Relaxed structures from a DFT study of a free-standing 1.24 nm thick (111) film of Cu (Fm-3m); 6 atomic layers, with 9 H atoms/nm² adsorbed in an ordered layer on the top face

They can include metastable forms, forms that only their symmetry keeps from distorting, and reference structures, such as a clean host or a free molecule. Many lattices were held, and may come from another functional.

A film (12 Cu and 1 H atoms), relaxed in PBEsol:
13
Lattice="3.7926 2.1896 0 -1.2642 2.1896 0 0 0 25.3" pbc="T T F"
Cu 0.028 1.484 7.54
Cu 2.557 1.484 7.543
Cu 1.296 0.751 9.576
Cu 2.559 2.94 9.581
Cu -1.221 2.203 11.629
Cu 1.305 2.202 11.637
Cu 0.062 1.454 13.695
Cu 1.337 3.651 13.695
Cu 0.098 2.908 15.717
Cu 2.625 2.904 15.788
Cu 1.349 2.163 17.789
Cu -1.178 2.161 17.877
H 0.094 1.435 18.746

A film (12 Cu and 1 H atoms), relaxed in PBEsol:
13
Lattice="3.7926 2.1896 0 -1.2642 2.1896 0 0 0 25.3" pbc="T T F"
Cu 0.024 1.473 7.513
Cu 1.289 3.662 7.514
Cu 1.278 0.742 9.548
Cu 2.542 2.931 9.551
Cu -0.008 0.012 11.599
Cu 1.255 2.201 11.604
Cu -0.042 1.473 13.661
Cu 2.497 1.478 13.66
Cu 1.211 0.753 15.69
Cu 2.469 2.939 15.74
Cu 1.182 2.201 17.821
Cu 3.717 2.204 17.773
H 1.189 0.745 18.709

A film (12 Cu and 1 H atoms), relaxed in PBEsol:
13
Lattice="3.7926 2.1896 0 -1.2642 2.1896 0 0 0 25.3" pbc="T T F"
Cu 0.032 1.471 7.49
Cu 1.295 3.662 7.489
Cu 0.026 2.93 9.528
Cu 2.557 2.931 9.524
Cu -1.247 2.194 11.585
Cu 1.285 2.195 11.578
Cu 0.003 1.462 13.645
Cu 1.256 3.644 13.642
Cu 1.239 0.726 15.737
Cu 2.506 2.916 15.667
Cu 3.742 2.175 17.739
Cu 1.214 2.176 17.826
H 2.483 1.449 18.695

A film (12 Cu and 1 H atoms), relaxed in r2SCAN:
13
Lattice="3.7926 2.1896 0 -1.2642 2.1896 0 0 0 25.3" pbc="T T F"
Cu 0.013 1.358 7.544
Cu 1.278 3.547 7.545
Cu 0.008 2.814 9.587
Cu 2.535 2.814 9.59
Cu 2.528 4.269 11.645
Cu 1.262 2.078 11.653
Cu -0.015 1.341 13.714
Cu 1.261 3.538 13.714
Cu -0.006 2.806 15.737
Cu 2.52 2.805 15.815
Cu 1.244 2.068 17.815
Cu 2.507 4.257 17.92
H -0.01 1.344 18.772
